Relaxed surfaces of MnAlSi (P4/nmm)

Miller indices refer to the conventional cell with roughly a = 3.8 Å, c = 5.8 Å. A slab's termination, or an adsorbate's site, needn't be the most stable one. Unless it was free, the lattice is the bulk crystal's, which may come from another functional.

A (001) slab (4 Al, 4 Mn and 4 Si atoms, net moment 9.3 μB), relaxed in r2SCAN:
12
Lattice="3.7805 0 0 0 3.7805 0 0 0 23.7681" pbc="T T F"
Al 1.89 0 7.074
Si 0 1.89 7.237
Mn 0 0 8.948
Mn 1.89 1.89 8.948
Si 1.89 0 10.516
Al 0 1.89 10.767
Al 1.89 0 13.001
Si 0 1.89 13.252
Mn 0 0 14.82
Mn 1.89 1.89 14.82
Si 1.89 0 16.531
Al 0 1.89 16.694

A (111) slab (10 Al, 10 Mn and 10 Si atoms, net moment 22 μB), relaxed in r2SCAN:
30
Lattice="5.3464 0 0 2.6732 6.4307 0 0 0 25.1402" pbc="T T F"
Si 4.01 0.799 7.213
Al 1.337 1.035 7.386
Mn 2.67 5.352 7.799
Mn 5.349 5.352 7.799
Al 4.01 3.176 7.998
Si 6.683 3.392 8.154
Al 4.01 0.003 9.732
Si 4.01 6.16 9.66
Mn 2.664 4.207 10.157
Mn 5.356 4.207 10.157
Al 1.337 2.031 10.538
Si 4.01 2.265 10.672
Si 6.683 5.059 12.028
Al 4.01 5.282 12.15
Mn 2.67 3.097 12.57
Mn 5.349 3.097 12.57
Al 4.01 0.912 12.99
Si 1.337 1.135 13.112
Si 4.01 3.929 14.468
Al 6.683 4.163 14.602
Mn 2.664 1.987 14.984
Mn 5.356 1.987 14.984
Al 4.01 6.191 15.408
Si 4.01 0.034 15.48
Si 1.337 2.802 16.986
Al 4.01 3.018 17.143
Mn 2.67 0.842 17.341
Mn 5.349 0.842 17.341
Al 6.683 5.159 17.754
Si 4.01 5.395 17.927

A (110) slab (16 Al, 16 Mn and 16 Si atoms, net moment 45.5 μB), relaxed in r2SCAN:
48
Lattice="5.3464 0 0 0 11.6975 0 0 0 24.9728" pbc="T T F"
Mn 0 0 7.018
Mn 2.673 0 7.018
Si 4.01 1.562 8.377
Al 1.337 1.834 8.43
Al 4.01 9.863 8.43
Si 1.337 10.135 8.377
Si 1.337 4.297 8.471
Si 4.01 7.401 8.471
Al 4.01 4.023 8.565
Al 1.337 7.674 8.565
Mn 0 5.849 9.748
Mn 2.673 5.849 9.748
Mn 0 0 9.819
Mn 2.673 0 9.819
Si 1.337 1.58 11.128
Al 4.01 1.845 11.081
Al 1.337 4.043 11.109
Al 4.01 7.655 11.109
Al 1.337 9.852 11.081
Si 4.01 10.118 11.128
Si 4.01 4.327 11.185
Si 1.337 7.371 11.185
Mn 0 0 12.443
Mn 2.673 0 12.443
Mn 0 5.849 12.53
Mn 2.673 5.849 12.53
Si 4.01 1.522 13.788
Si 1.337 4.269 13.845
Si 4.01 7.429 13.845
Si 1.337 10.175 13.788
Al 1.337 1.806 13.864
Al 4.01 4.003 13.892
Al 1.337 7.694 13.892
Al 4.01 9.892 13.864
Mn 0 0 15.225
Mn 2.673 0 15.225
Mn 0 5.849 15.153
Mn 2.673 5.849 15.153
Al 4.01 1.825 16.408
Al 1.337 9.872 16.408
Si 1.337 1.552 16.502
Al 1.337 4.015 16.543
Al 4.01 7.683 16.543
Si 4.01 10.146 16.502
Si 4.01 4.287 16.596
Si 1.337 7.411 16.596
Mn 0 5.849 17.955
Mn 2.673 5.849 17.955

A (100) slab (6 Al, 6 Mn and 6 Si atoms, net moment 15.8 μB), relaxed in r2SCAN:
18
Lattice="3.7805 0 0 0 5.8488 0 0 0 23.7312" pbc="T T F"
Si 1.89 4.387 7.012
Mn 0 0.03 7.079
Al 1.89 1.878 7.162
Al 0 4.041 8.922
Si 0 1.578 9.002
Mn 1.89 0.007 9.098
Mn 0 0.004 10.933
Al 1.89 1.822 10.927
Si 1.89 4.283 10.907
Si 0 1.566 12.824
Al 0 4.026 12.804
Mn 1.89 5.844 12.799
Mn 0 5.842 14.633
Si 1.89 4.271 14.729
Al 1.89 1.808 14.809
Al 0 3.971 16.57
Si 0 1.462 16.72
Mn 1.89 5.819 16.653

A (112) slab (12 Al, 12 Mn and 12 Si atoms, net moment 28.4 μB), relaxed in r2SCAN:
36
Lattice="5.3464 0 0 0 7.9241 0 0 0 24.6278" pbc="T T F"
Al 4.01 2.064 7.161
Si 1.337 2.286 7.299
Mn 2.677 4.282 7.391
Mn 5.343 4.282 7.391
Si 1.337 6.299 7.4
Al 4.01 6.512 7.581
Al 1.337 0.256 9.011
Si 4.01 0.462 9.236
Mn 0.008 2.497 9.404
Mn 2.665 2.497 9.404
Si 4.01 4.53 9.441
Al 1.337 4.772 9.596
Al 4.01 6.39 11.07
Mn 0.002 0.689 11.313
Mn 2.671 0.689 11.313
Si 1.337 6.587 11.264
Si 1.337 2.756 11.411
Al 4.01 2.937 11.582
Al 1.337 4.603 13.045
Si 4.01 4.784 13.217
Mn 2.675 6.851 13.315
Mn 5.345 6.851 13.315
Si 4.01 0.953 13.363
Al 1.337 1.15 13.558
Al 4.01 2.768 15.031
Si 1.337 3.01 15.187
Mn 2.681 5.043 15.224
Mn 5.339 5.043 15.224
Si 1.337 7.078 15.391
Al 4.01 7.284 15.617
Al 1.337 1.028 17.047
Si 4.01 1.241 17.228
Mn 0.004 3.258 17.237
Mn 2.67 3.258 17.237
Si 4.01 5.254 17.329
Al 1.337 5.475 17.467
